Relaxed structures from a DFT study of Li on Hf's site in HfO2 (P21/c)

They can include metastable forms and reference structures, such as a clean host or a free molecule. Learned potentials proposed many of the starting structures, and made any amorphous part.

A periodic cell (Hf47LiO96, charge -1), relaxed in HSE06:
144
Lattice="-4.2463 10.3485 -5.2284 4.2463 10.3485 5.2284 11.134 -5.1742 -5.2284" pbc="T T T"
Li 7.866 7.914 -9.003
O 6.109 6.347 -7.823
O 6.715 3.86 -7.743
O 6.6 9.154 -7.697
O 8.81 6.484 -7.463
O 8.532 1.658 -7.06
O 3.371 6.888 -7.038
Hf 5.105 2.8 -6.773
Hf 5.143 7.956 -6.789
Hf -0.05 8.034 -6.699
Hf 7.286 5.356 -6.368
Hf 7.335 0.204 -6.297
Hf 2.207 5.406 -6.315
Hf 7.317 10.541 -6.341
Hf 2.221 10.567 -6.302
O 8.982 -0.945 -5.993
O 9.006 4.212 -5.99
O 3.916 4.281 -6.009
O 8.98 9.336 -5.98
O 3.908 9.459 -6.011
O -1.276 9.582 -5.877
O 10.893 -3.945 -5.441
O 10.913 6.515 -5.368
O 5.775 11.674 -5.361
O 5.756 1.335 -5.334
O 10.889 1.353 -5.335
O 0.636 6.52 -5.333
O 5.769 6.492 -5.297
O 0.621 11.679 -5.313
O 10.887 11.667 -5.348
O 6.253 3.861 -5.131
O 1.093 9.028 -5.086
O 6.235 9.01 -5.102
O 8.189 6.23 -4.663
O 8.107 11.241 -4.463
O 8.097 0.904 -4.439
O 2.952 6.045 -4.423
O 2.976 11.248 -4.444
Hf 9.798 4.983 -4.183
Hf 4.676 10.127 -4.153
Hf 9.824 -0.261 -4.133
Hf 4.665 4.954 -4.137
Hf 9.788 10.11 -4.145
Hf 9.864 15.382 -4.122
Hf -0.439 10.132 -4.027
Hf 6.908 2.372 -3.7
Hf 12.012 2.375 -3.715
Hf 1.773 7.533 -3.688
Hf 6.901 7.543 -3.72
Hf 12.028 7.555 -3.7
Hf 1.807 12.738 -3.704
Hf 6.932 12.724 -3.719
Hf 12.024 12.7 -3.702
O -2.218 11.286 -3.636
O 8.57 -1.7 -3.396
O 3.486 3.447 -3.394
O 8.566 3.559 -3.379
O -1.614 8.581 -3.402
O 3.476 8.65 -3.408
O 8.573 8.689 -3.352
O 3.506 13.84 -3.399
O 8.63 13.837 -3.405
O -1.584 13.914 -3.347
O 5.327 1.265 -2.717
O 10.447 1.298 -2.748
O 0.205 6.409 -2.718
O 5.333 6.431 -2.728
O 10.452 6.439 -2.747
O 0.302 11.615 -2.716
O 5.352 11.612 -2.747
O 10.449 11.582 -2.731
O 5.289 16.807 -2.712
O 5.771 -1.247 -2.471
O 0.688 3.895 -2.522
O 5.791 3.919 -2.498
O 10.928 3.928 -2.505
O 0.666 9.097 -2.48
O 5.8 9.086 -2.496
O 10.916 9.075 -2.493
O 0.747 14.256 -2.469
O 5.828 14.285 -2.505
O 7.69 6.8 -1.894
O 7.651 1.708 -1.831
O 12.788 1.656 -1.848
O 2.519 6.883 -1.827
O 12.781 6.861 -1.835
O 2.577 12.049 -1.823
O 7.664 12.029 -1.835
O 2.505 17.273 -1.787
O 2.477 1.703 -1.747
Hf -0.87 13.19 -1.617
Hf -0.874 2.802 -1.486
Hf 4.214 2.792 -1.505
Hf 9.366 2.817 -1.534
Hf -0.913 7.954 -1.509
Hf 4.227 7.965 -1.533
Hf 9.356 7.968 -1.526
Hf 4.261 13.157 -1.534
Hf 1.219 0.182 -1.175
Hf 1.307 5.358 -1.07
Hf 6.458 5.38 -1.088
Hf 11.609 5.388 -1.088
Hf 1.349 10.59 -1.083
Hf 6.46 10.557 -1.091
Hf 1.348 15.74 -1.076
O 3.057 4.308 -0.804
O 8.159 4.276 -0.76
O 13.286 4.26 -0.78
O 3.043 9.46 -0.796
O 3.067 14.648 -0.794
O 8.135 9.413 -0.746
O 4.921 6.523 -0.129
O 10.023 6.497 -0.116
O 4.904 11.677 -0.136
O 0.183 3.912 0.034
O 5.372 3.848 0.118
O 10.492 3.84 0.111
O 0.231 9.044 0.118
O 5.361 9.021 0.123
O 10.461 9.016 0.136
O 0.234 14.208 0.109
O 5.372 14.188 0.114
O 0.263 19.358 0.11
O 2.09 6.094 0.765
O 7.235 6.098 0.785
O 12.345 6.068 0.794
O 7.21 11.24 0.794
O 2.093 11.251 0.78
O 2.081 16.386 0.796
Hf 3.774 4.96 1.087
Hf 8.937 4.971 1.09
Hf 3.777 10.126 1.063
Hf 8.912 10.139 1.105
Hf 3.795 15.295 1.096
Hf 6.023 7.544 1.526
Hf 11.139 7.542 1.541
Hf 6.019 12.726 1.526
O 2.592 8.653 1.828
O 2.602 13.827 1.84
O 7.677 8.716 1.907
O 4.452 11.597 2.445
O 4.467 6.431 2.495
O 4.891 9.093 2.717
Hf 3.318 7.959 3.711

A periodic cell (Hf47LiO96, charge -3), relaxed in HSE06:
144
Lattice="-4.2463 10.3485 -5.2284 4.2463 10.3485 5.2284 11.134 -5.1742 -5.2284" pbc="T T T"
Li 8.037 7.563 -8.885
O 6.057 6.347 -7.842
O 6.732 3.89 -7.731
O 6.585 9.193 -7.683
O 8.535 1.685 -7.048
O 3.358 6.915 -7.027
O 8.536 6.86 -6.945
Hf 5.132 2.822 -6.766
Hf -0.013 7.976 -6.75
Hf 5.167 7.958 -6.798
Hf 7.336 5.435 -6.351
Hf 7.35 0.209 -6.303
Hf 2.221 5.403 -6.312
Hf 2.223 10.55 -6.302
Hf 7.325 10.565 -6.336
O -1.19 9.454 -6.052
O 8.988 -0.937 -6.007
O 3.93 4.308 -6.025
O 9.054 4.278 -6.02
O 3.927 9.466 -6.016
O 9.045 9.494 -6.015
O 10.771 -3.947 -5.463
O 5.769 11.68 -5.355
O 5.766 1.325 -5.345
O 10.893 1.357 -5.341
O 0.639 6.504 -5.339
O 5.766 6.519 -5.292
O 10.912 6.496 -5.333
O 0.652 11.686 -5.346
O 10.893 11.673 -5.341
O 6.232 3.83 -5.112
O 1.125 9.013 -5.116
O 6.255 9.018 -5.093
O 8.093 0.873 -4.43
O 2.952 6.048 -4.418
O 8.06 6.024 -4.39
O -2.172 11.165 -4.45
O 2.966 11.23 -4.429
O 8.086 11.235 -4.418
Hf 9.792 4.969 -4.152
Hf 4.677 10.126 -4.155
Hf -0.517 10.161 -4.159
Hf 9.848 -0.271 -4.142
Hf 4.684 4.963 -4.141
Hf 9.798 10.13 -4.147
Hf 9.858 15.387 -4.126
Hf 6.91 2.359 -3.709
Hf 12.028 2.374 -3.71
Hf 6.893 7.54 -3.695
Hf 12.025 7.55 -3.706
Hf 1.762 7.552 -3.687
Hf 1.762 12.725 -3.692
Hf 6.931 12.736 -3.703
Hf 12.026 12.716 -3.703
O 8.586 -1.716 -3.418
O 3.505 3.459 -3.422
O 8.612 3.463 -3.412
O -1.618 8.597 -3.42
O 3.486 8.642 -3.407
O 8.611 8.635 -3.412
O -1.545 13.84 -3.394
O 3.507 13.8 -3.424
O 8.632 13.833 -3.401
O 10.454 1.308 -2.751
O 5.333 1.254 -2.733
O 0.201 6.41 -2.724
O 5.32 6.428 -2.71
O 10.436 6.444 -2.735
O 0.222 11.595 -2.725
O 5.35 11.607 -2.741
O 10.453 11.603 -2.729
O 5.313 16.772 -2.732
O 5.793 -1.252 -2.5
O 0.7 3.906 -2.538
O 5.81 3.922 -2.498
O 10.924 3.94 -2.503
O 0.681 9.081 -2.479
O 5.797 9.092 -2.49
O 10.92 9.094 -2.498
O 0.769 14.268 -2.494
O 5.814 14.275 -2.502
O 2.531 1.718 -1.832
O 7.643 1.712 -1.813
O 12.774 1.707 -1.828
O 2.51 6.897 -1.811
O 7.635 6.896 -1.798
O 12.75 6.88 -1.829
O 2.543 12.044 -1.824
O 7.651 12.072 -1.808
O 2.518 17.224 -1.815
Hf -0.98 13.144 -1.585
Hf -0.871 2.79 -1.493
Hf 4.233 2.807 -1.525
Hf 9.365 2.802 -1.539
Hf -0.893 7.979 -1.521
Hf 4.217 7.977 -1.518
Hf 9.362 7.973 -1.529
Hf 4.244 13.151 -1.54
Hf 1.307 5.35 -1.069
Hf 6.451 5.394 -1.078
Hf 11.601 5.39 -1.083
Hf 1.326 10.572 -1.086
Hf 6.464 10.568 -1.097
Hf 1.326 15.721 -1.088
Hf 1.329 0.264 -1.02
O 3.072 4.321 -0.82
O 8.175 4.306 -0.805
O 13.263 4.258 -0.785
O 3.051 9.476 -0.786
O 8.176 9.477 -0.808
O 3.061 14.638 -0.8
O 4.909 6.536 -0.112
O 10.004 6.5 -0.119
O 4.901 11.683 -0.134
O 0.187 3.908 0.011
O 5.376 3.846 0.109
O 10.483 3.836 0.113
O 0.249 9.03 0.121
O 5.371 9.035 0.125
O 10.47 9.008 0.119
O 0.232 14.198 0.12
O 5.372 14.189 0.101
O 0.238 19.342 0.118
O 7.2 6.044 0.809
O 12.308 6.041 0.806
O 2.08 6.065 0.79
O 2.097 11.246 0.792
O 7.209 11.221 0.79
O 2.08 16.386 0.797
Hf 3.779 4.934 1.105
Hf 8.92 4.958 1.081
Hf 3.803 10.141 1.1
Hf 8.918 10.132 1.087
Hf 3.794 15.294 1.089
Hf 6.007 7.55 1.54
Hf 11.147 7.542 1.534
Hf 6.025 12.724 1.52
O 7.737 8.628 1.804
O 2.606 8.659 1.824
O 2.604 13.822 1.826
O 4.442 6.427 2.509
O 4.466 11.626 2.462
O 4.918 9.095 2.737
Hf 3.349 7.992 3.715

A periodic cell (Hf47LiO96, charge -1), relaxed in DD-r2SCAN (22% exact exchange):
144
Lattice="-4.2408 10.328 -5.2028 4.2408 10.328 5.2028 11.0645 -5.164 -5.2028" pbc="T T T"
Li 7.793 7.882 -8.958
O 6.055 6.334 -7.789
O 6.665 3.853 -7.71
O 6.556 9.134 -7.666
O 8.735 6.481 -7.424
O 8.46 1.671 -7.015
O 3.325 6.89 -6.99
Hf 5.102 7.937 -6.759
Hf 5.064 2.79 -6.74
Hf -0.066 8.011 -6.669
Hf 7.282 0.2 -6.27
Hf 7.234 5.342 -6.341
Hf 2.18 5.391 -6.287
Hf 2.193 10.541 -6.275
Hf 7.262 10.516 -6.313
O 8.936 -0.925 -5.984
O 8.958 4.216 -5.979
O 3.892 4.287 -5.997
O 8.928 9.327 -5.967
O 3.887 9.455 -5.999
O -1.276 9.572 -5.862
O 10.822 -3.935 -5.407
O 5.708 1.332 -5.306
O 10.816 1.349 -5.307
O 0.614 6.507 -5.305
O 5.721 6.479 -5.271
O 10.84 6.502 -5.343
O 10.813 11.644 -5.32
O 0.599 11.654 -5.286
O 5.726 11.651 -5.332
O 6.215 3.849 -5.11
O 1.082 9.007 -5.069
O 6.197 8.989 -5.084
O 8.131 6.208 -4.634
O 8.036 0.886 -4.406
O 2.913 6.013 -4.387
O 2.937 11.204 -4.407
O 8.044 11.202 -4.43
Hf 9.742 4.974 -4.166
Hf 9.769 -0.26 -4.115
Hf 4.634 4.945 -4.117
Hf 4.645 10.108 -4.133
Hf 9.732 10.091 -4.126
Hf 9.805 15.351 -4.103
Hf -0.444 10.113 -4.013
Hf 6.864 2.369 -3.684
Hf 11.944 2.37 -3.7
Hf 1.754 7.52 -3.672
Hf 6.856 7.53 -3.703
Hf 11.96 7.541 -3.686
Hf 1.788 12.712 -3.69
Hf 6.887 12.7 -3.704
Hf 11.956 12.676 -3.688
O -2.233 11.236 -3.615
O 8.531 -1.714 -3.397
O 3.474 3.42 -3.396
O 8.525 3.539 -3.377
O -1.6 8.545 -3.405
O 3.464 8.612 -3.41
O 3.494 13.791 -3.401
O 8.59 13.791 -3.405
O -1.571 13.857 -3.357
O 8.533 8.658 -3.349
O 5.289 1.258 -2.701
O 10.383 1.292 -2.733
O 0.192 6.392 -2.703
O 5.295 6.415 -2.713
O 10.389 6.423 -2.733
O 0.288 11.587 -2.704
O 5.312 11.585 -2.731
O 10.386 11.556 -2.715
O 5.25 16.771 -2.695
O 5.744 -1.245 -2.466
O 0.686 3.889 -2.516
O 5.763 3.912 -2.492
O 10.876 3.92 -2.5
O 0.665 9.078 -2.476
O 5.772 9.068 -2.489
O 10.865 9.057 -2.488
O 0.74 14.229 -2.465
O 5.801 14.257 -2.5
O 7.639 6.799 -1.873
O 7.598 1.72 -1.808
O 12.712 1.666 -1.827
O 2.488 6.889 -1.803
O 12.704 6.863 -1.813
O 2.546 12.044 -1.799
O 7.61 12.02 -1.813
O 2.474 17.254 -1.763
O 2.453 1.712 -1.729
Hf -0.869 13.157 -1.615
Hf -0.869 2.791 -1.48
Hf 4.193 2.781 -1.5
Hf 9.319 2.808 -1.528
Hf -0.908 7.932 -1.505
Hf 4.205 7.945 -1.526
Hf 9.31 7.948 -1.52
Hf 4.24 13.126 -1.528
Hf 1.213 0.182 -1.167
Hf 1.3 5.342 -1.068
Hf 6.423 5.364 -1.084
Hf 11.55 5.373 -1.086
Hf 6.425 10.531 -1.088
Hf 1.34 10.563 -1.082
Hf 1.338 15.703 -1.073
O 3.058 4.318 -0.823
O 8.13 4.282 -0.771
O 13.234 4.267 -0.796
O 8.105 9.407 -0.757
O 3.043 9.459 -0.811
O 3.065 14.637 -0.811
O 4.892 6.509 -0.125
O 9.969 6.484 -0.113
O 4.875 11.653 -0.131
O 0.191 3.899 0.03
O 5.354 3.835 0.111
O 10.449 3.83 0.103
O 0.239 9.022 0.109
O 5.342 8.999 0.116
O 10.419 8.996 0.128
O 0.24 14.177 0.101
O 5.354 14.156 0.106
O 0.27 19.317 0.104
O 12.275 6.036 0.803
O 2.071 6.06 0.775
O 7.191 6.068 0.797
O 2.072 11.206 0.791
O 7.166 11.199 0.803
O 2.061 16.332 0.805
Hf 3.761 4.949 1.079
Hf 8.899 4.962 1.083
Hf 3.765 10.108 1.057
Hf 8.875 10.12 1.098
Hf 3.784 15.266 1.088
Hf 5.995 7.53 1.518
Hf 11.089 7.529 1.532
Hf 5.994 12.702 1.515
O 2.6 8.616 1.8
O 2.611 13.779 1.81
O 7.658 8.68 1.883
O 4.432 11.573 2.438
O 4.447 6.414 2.485
O 4.883 9.077 2.698
Hf 3.318 7.938 3.69

A periodic cell (Hf47LiO96, charge -3), relaxed in DD-r2SCAN (22% exact exchange):
144
Lattice="-4.2408 10.328 -5.2028 4.2408 10.328 5.2028 11.0645 -5.164 -5.2028" pbc="T T T"
Li 7.943 7.565 -8.844
O 6.001 6.331 -7.804
O 6.679 3.884 -7.698
O 6.541 9.171 -7.654
O 8.456 1.703 -6.995
O 3.311 6.918 -6.977
O 8.446 6.879 -6.876
Hf 5.126 7.94 -6.767
Hf 5.086 2.811 -6.731
Hf -0.034 7.958 -6.716
Hf 7.292 0.205 -6.272
Hf 2.19 5.39 -6.282
Hf 7.277 5.419 -6.32
Hf 2.19 10.524 -6.271
Hf 7.269 10.539 -6.306
O 8.942 -0.912 -5.998
O 3.905 4.317 -6.011
O 9.006 4.292 -6.012
O -1.188 9.46 -6.04
O 3.902 9.464 -6.004
O 9.001 9.501 -6.005
O 10.696 -3.935 -5.429
O 5.713 1.324 -5.312
O 10.816 1.353 -5.311
O 0.613 6.492 -5.307
O 5.713 6.507 -5.263
O 10.834 6.484 -5.303
O 0.624 11.663 -5.313
O 5.718 11.658 -5.323
O 10.817 11.652 -5.309
O 6.192 3.82 -5.092
O 1.109 8.992 -5.095
O 6.216 8.997 -5.075
O 8.025 0.851 -4.391
O 2.91 6.016 -4.379
O -2.197 11.121 -4.403
O 2.924 11.187 -4.39
O 8.017 11.19 -4.377
O 7.989 5.985 -4.346
Hf 9.79 -0.269 -4.121
Hf 4.649 4.955 -4.12
Hf 9.732 4.961 -4.131
Hf -0.528 10.145 -4.135
Hf 4.642 10.107 -4.135
Hf 9.739 10.113 -4.126
Hf 9.796 15.355 -4.106
Hf 6.862 2.357 -3.691
Hf 11.955 2.372 -3.692
Hf 1.74 7.54 -3.67
Hf 6.847 7.526 -3.679
Hf 11.952 7.537 -3.688
Hf 1.74 12.702 -3.675
Hf 6.882 12.713 -3.686
Hf 11.954 12.693 -3.685
O 8.547 -1.731 -3.418
O 3.49 3.431 -3.422
O 8.574 3.433 -3.414
O -1.606 8.556 -3.423
O 3.471 8.604 -3.407
O 8.573 8.595 -3.415
O -1.535 13.785 -3.397
O 3.492 13.753 -3.425
O 8.59 13.785 -3.401
O 5.291 1.248 -2.714
O 10.388 1.3 -2.732
O 0.185 6.395 -2.706
O 5.278 6.413 -2.692
O 10.37 6.427 -2.716
O 0.204 11.571 -2.705
O 5.307 11.581 -2.723
O 10.386 11.577 -2.71
O 5.273 16.736 -2.713
O 5.762 -1.249 -2.492
O 0.694 3.9 -2.529
O 5.78 3.916 -2.491
O 10.869 3.932 -2.497
O 0.674 9.066 -2.473
O 5.767 9.075 -2.484
O 10.864 9.077 -2.491
O 0.761 14.244 -2.487
O 5.783 14.248 -2.495
O 2.499 1.733 -1.805
O 7.585 1.728 -1.786
O 12.691 1.723 -1.801
O 2.476 6.903 -1.783
O 7.576 6.903 -1.771
O 12.668 6.886 -1.802
O 2.51 12.039 -1.797
O 7.592 12.067 -1.781
O 2.485 17.211 -1.787
Hf -0.982 13.114 -1.577
Hf -0.871 2.781 -1.485
Hf 4.208 2.797 -1.517
Hf 9.314 2.792 -1.531
Hf -0.893 7.958 -1.514
Hf 4.192 7.957 -1.51
Hf 9.312 7.953 -1.521
Hf 4.219 13.121 -1.532
Hf 1.297 5.335 -1.064
Hf 6.413 5.38 -1.073
Hf 11.538 5.376 -1.079
Hf 1.313 10.547 -1.081
Hf 6.426 10.542 -1.092
Hf 1.313 15.686 -1.083
Hf 1.315 0.262 -1.013
O 3.069 4.332 -0.834
O 8.145 4.317 -0.819
O 13.207 4.267 -0.8
O 3.047 9.477 -0.801
O 8.147 9.478 -0.822
O 3.057 14.629 -0.814
O 4.876 6.522 -0.106
O 9.947 6.489 -0.113
O 4.868 11.661 -0.128
O 0.193 3.894 0.013
O 5.355 3.835 0.104
O 10.436 3.826 0.107
O 0.252 9.007 0.115
O 5.35 9.013 0.119
O 10.425 8.988 0.113
O 0.236 14.166 0.114
O 5.351 14.158 0.095
O 0.24 19.301 0.111
O 2.057 6.032 0.805
O 7.152 6.012 0.823
O 12.235 6.008 0.818
O 2.073 11.201 0.806
O 7.16 11.178 0.804
O 2.056 16.332 0.812
Hf 3.762 4.923 1.101
Hf 8.88 4.951 1.077
Hf 3.788 10.124 1.095
Hf 8.878 10.114 1.083
Hf 3.779 15.267 1.084
Hf 5.978 7.537 1.533
Hf 11.094 7.529 1.527
Hf 5.998 12.7 1.512
O 2.612 8.62 1.796
O 7.717 8.59 1.778
O 2.609 13.772 1.797
O 4.42 6.412 2.502
O 4.444 11.601 2.457
O 4.907 9.081 2.72
Hf 3.344 7.971 3.697

A periodic cell (Hf47LiO96, charge -1), relaxed in r2SCAN:
144
Lattice="-4.2421 10.3633 -5.2226 4.2421 10.3633 5.2226 11.0983 -5.1817 -5.2226" pbc="T T T"
Li 7.818 7.897 -8.988
O 6.079 6.357 -7.823
O 6.697 3.867 -7.738
O 6.59 9.162 -7.695
O 8.767 6.51 -7.436
O 8.491 1.677 -7.038
O 3.346 6.914 -7.014
Hf 5.087 2.804 -6.765
Hf 5.127 7.969 -6.782
Hf -0.055 8.045 -6.691
Hf 7.257 5.364 -6.366
Hf 7.307 0.206 -6.295
Hf 2.192 5.415 -6.312
Hf 2.206 10.581 -6.3
Hf 7.287 10.558 -6.338
O 8.965 -0.928 -6.01
O 8.987 4.23 -6.004
O 3.91 4.304 -6.023
O 8.959 9.363 -5.994
O 3.905 9.489 -6.025
O -1.271 9.605 -5.885
O 10.855 -3.944 -5.426
O 10.871 6.526 -5.365
O 5.745 11.691 -5.355
O 5.726 1.338 -5.329
O 10.845 1.355 -5.329
O 0.62 6.53 -5.327
O 5.738 6.502 -5.295
O 0.606 11.695 -5.308
O 10.843 11.686 -5.342
O 6.241 3.862 -5.128
O 1.096 9.038 -5.086
O 6.223 9.019 -5.102
O 8.157 6.225 -4.647
O 8.062 0.888 -4.42
O 2.928 6.033 -4.401
O 2.953 11.242 -4.421
O 8.071 11.238 -4.443
Hf 9.774 4.985 -4.18
Hf 9.8 -0.265 -4.13
Hf 4.652 4.956 -4.132
Hf 4.664 10.137 -4.147
Hf 9.763 10.121 -4.14
Hf 9.838 15.4 -4.117
Hf -0.439 10.144 -4.025
Hf 6.884 2.371 -3.7
Hf 11.975 2.373 -3.716
Hf 1.762 7.541 -3.688
Hf 6.876 7.55 -3.719
Hf 11.991 7.562 -3.702
Hf 6.908 12.739 -3.72
Hf 11.987 12.715 -3.704
Hf 1.796 12.751 -3.707
O -2.237 11.27 -3.632
O 8.557 -1.722 -3.413
O 3.485 3.431 -3.412
O 8.549 3.548 -3.393
O -1.6 8.572 -3.421
O 3.477 8.641 -3.427
O 8.558 8.684 -3.368
O 3.507 13.838 -3.418
O 8.615 13.838 -3.422
O -1.571 13.903 -3.373
O 5.302 1.262 -2.714
O 10.408 1.294 -2.745
O 0.194 6.412 -2.715
O 5.308 6.436 -2.727
O 10.414 6.443 -2.745
O 0.291 11.627 -2.716
O 5.325 11.624 -2.744
O 10.41 11.594 -2.728
O 5.263 16.828 -2.708
O 5.765 -1.249 -2.473
O 0.694 3.901 -2.523
O 5.784 3.925 -2.499
O 10.909 3.933 -2.508
O 0.674 9.111 -2.483
O 5.793 9.1 -2.498
O 10.897 9.088 -2.495
O 0.751 14.279 -2.473
O 5.822 14.307 -2.508
O 7.659 6.825 -1.876
O 7.62 1.726 -1.812
O 12.744 1.673 -1.83
O 2.498 6.913 -1.806
O 12.737 6.888 -1.817
O 2.556 12.087 -1.803
O 7.632 12.063 -1.817
O 2.484 17.315 -1.766
O 2.462 1.719 -1.733
Hf -0.864 13.21 -1.62
Hf -0.867 2.805 -1.484
Hf 4.205 2.794 -1.504
Hf 9.345 2.822 -1.532
Hf -0.906 7.964 -1.51
Hf 4.218 7.977 -1.531
Hf 9.335 7.98 -1.524
Hf 4.254 13.177 -1.533
Hf 1.214 0.186 -1.174
Hf 1.302 5.365 -1.074
Hf 6.437 5.387 -1.091
Hf 11.576 5.397 -1.092
Hf 1.343 10.606 -1.087
Hf 6.439 10.572 -1.094
Hf 1.342 15.763 -1.079
O 3.063 4.333 -0.828
O 8.15 4.298 -0.778
O 13.264 4.283 -0.803
O 8.126 9.442 -0.765
O 3.05 9.493 -0.817
O 3.073 14.689 -0.817
O 4.9 6.532 -0.13
O 9.989 6.507 -0.115
O 4.883 11.694 -0.134
O 0.194 3.912 0.033
O 5.37 3.848 0.113
O 10.477 3.842 0.106
O 5.358 9.03 0.118
O 10.446 9.025 0.131
O 0.244 9.052 0.112
O 0.245 14.225 0.104
O 5.37 14.204 0.109
O 0.274 19.384 0.107
O 2.075 6.079 0.781
O 7.207 6.087 0.803
O 12.304 6.056 0.809
O 2.077 11.244 0.797
O 7.183 11.236 0.809
O 2.066 16.387 0.812
Hf 3.77 4.96 1.084
Hf 8.92 4.975 1.089
Hf 3.773 10.137 1.062
Hf 8.896 10.15 1.104
Hf 3.792 15.313 1.093
Hf 11.11 7.549 1.536
Hf 6.006 7.551 1.521
Hf 6.004 12.74 1.519
O 2.602 8.644 1.803
O 2.612 13.825 1.815
O 7.673 8.708 1.886
O 4.434 11.612 2.444
O 4.45 6.436 2.492
O 4.893 9.109 2.709
Hf 3.321 7.971 3.705

A periodic cell (Hf47LiO96, charge -3), relaxed in r2SCAN:
144
Lattice="-4.2421 10.3633 -5.2226 4.2421 10.3633 5.2226 11.0983 -5.1817 -5.2226" pbc="T T T"
Li 7.961 7.597 -8.883
O 6.026 6.357 -7.838
O 6.71 3.899 -7.726
O 6.577 9.198 -7.683
O 8.489 1.709 -7.02
O 3.332 6.941 -7.002
O 8.479 6.9 -6.905
Hf 5.111 2.826 -6.756
Hf 5.151 7.971 -6.789
Hf -0.02 7.99 -6.739
Hf 7.318 0.211 -6.298
Hf 2.203 5.413 -6.307
Hf 7.302 5.442 -6.345
Hf 2.203 10.565 -6.296
Hf 7.294 10.581 -6.331
O -1.183 9.492 -6.065
O 8.972 -0.915 -6.023
O 3.922 4.332 -6.036
O 9.034 4.307 -6.036
O 3.92 9.497 -6.03
O 9.028 9.532 -6.03
O 10.727 -3.945 -5.447
O 5.731 1.329 -5.335
O 10.845 1.358 -5.333
O 0.619 6.515 -5.329
O 5.732 6.529 -5.286
O 10.865 6.506 -5.326
O 0.631 11.704 -5.335
O 5.736 11.698 -5.345
O 10.847 11.692 -5.331
O 6.218 3.832 -5.11
O 1.124 9.022 -5.113
O 6.241 9.026 -5.093
O 8.052 0.853 -4.406
O 2.926 6.037 -4.394
O 8.017 6.007 -4.362
O -2.193 11.162 -4.419
O 2.939 11.225 -4.404
O 8.044 11.228 -4.392
Hf -0.523 10.176 -4.15
Hf 9.82 -0.274 -4.136
Hf 4.668 4.967 -4.134
Hf 9.763 4.973 -4.145
Hf 4.661 10.137 -4.149
Hf 9.769 10.142 -4.14
Hf 9.828 15.405 -4.12
Hf 6.882 2.359 -3.707
Hf 11.987 2.374 -3.708
Hf 6.867 7.547 -3.694
Hf 1.747 7.561 -3.685
Hf 11.984 7.558 -3.704
Hf 1.747 12.741 -3.69
Hf 11.985 12.731 -3.701
Hf 6.903 12.752 -3.701
O 8.572 -1.738 -3.433
O 3.501 3.443 -3.437
O 8.597 3.445 -3.429
O -1.607 8.586 -3.437
O 3.483 8.633 -3.423
O 8.596 8.625 -3.43
O -1.537 13.833 -3.41
O 3.503 13.799 -3.44
O 8.614 13.833 -3.417
O 5.304 1.252 -2.726
O 10.412 1.302 -2.744
O 0.186 6.415 -2.718
O 5.291 6.434 -2.705
O 10.395 6.448 -2.729
O 0.205 11.61 -2.718
O 5.32 11.62 -2.735
O 10.41 11.616 -2.723
O 5.286 16.793 -2.725
O 5.783 -1.253 -2.5
O 0.702 3.913 -2.535
O 5.8 3.93 -2.498
O 10.901 3.945 -2.504
O 0.683 9.098 -2.48
O 5.788 9.106 -2.492
O 10.897 9.109 -2.499
O 0.771 14.293 -2.495
O 5.804 14.298 -2.502
O 2.508 1.74 -1.809
O 7.607 1.733 -1.791
O 12.724 1.729 -1.806
O 2.487 6.926 -1.788
O 7.599 6.926 -1.776
O 12.701 6.91 -1.806
O 2.52 12.081 -1.801
O 7.614 12.109 -1.786
O 2.495 17.27 -1.792
Hf -0.981 13.164 -1.582
Hf -0.868 2.794 -1.489
Hf 4.223 2.811 -1.521
Hf 9.339 2.806 -1.535
Hf -0.891 7.991 -1.518
Hf 4.205 7.989 -1.514
Hf 9.338 7.985 -1.525
Hf 4.233 13.171 -1.536
Hf 1.299 5.358 -1.07
Hf 6.428 5.403 -1.079
Hf 11.564 5.399 -1.085
Hf 1.315 10.588 -1.087
Hf 6.44 10.583 -1.098
Hf 1.316 15.745 -1.089
Hf 1.319 0.268 -1.018
O 3.074 4.344 -0.838
O 8.163 4.331 -0.824
O 13.238 4.284 -0.807
O 3.053 9.51 -0.805
O 8.165 9.51 -0.827
O 3.064 14.68 -0.819
O 4.885 6.546 -0.109
O 9.966 6.512 -0.115
O 4.876 11.701 -0.13
O 0.199 3.904 0.019
O 5.37 3.847 0.106
O 10.463 3.839 0.11
O 0.256 9.037 0.117
O 5.365 9.044 0.122
O 10.453 9.018 0.116
O 0.239 14.213 0.115
O 5.367 14.206 0.099
O 0.245 19.367 0.114
O 7.169 6.033 0.829
O 12.264 6.028 0.824
O 2.062 6.052 0.81
O 2.078 11.239 0.812
O 7.177 11.216 0.809
O 2.061 16.387 0.817
Hf 3.772 4.935 1.107
Hf 8.9 4.963 1.083
Hf 8.898 10.144 1.089
Hf 3.797 10.153 1.102
Hf 3.787 15.314 1.09
Hf 11.116 7.549 1.531
Hf 5.988 7.558 1.537
Hf 6.007 12.738 1.516
O 2.614 8.649 1.801
O 7.73 8.62 1.783
O 2.611 13.819 1.802
O 4.422 6.433 2.509
O 4.447 11.639 2.465
O 4.917 9.112 2.733
Hf 3.348 8.004 3.712
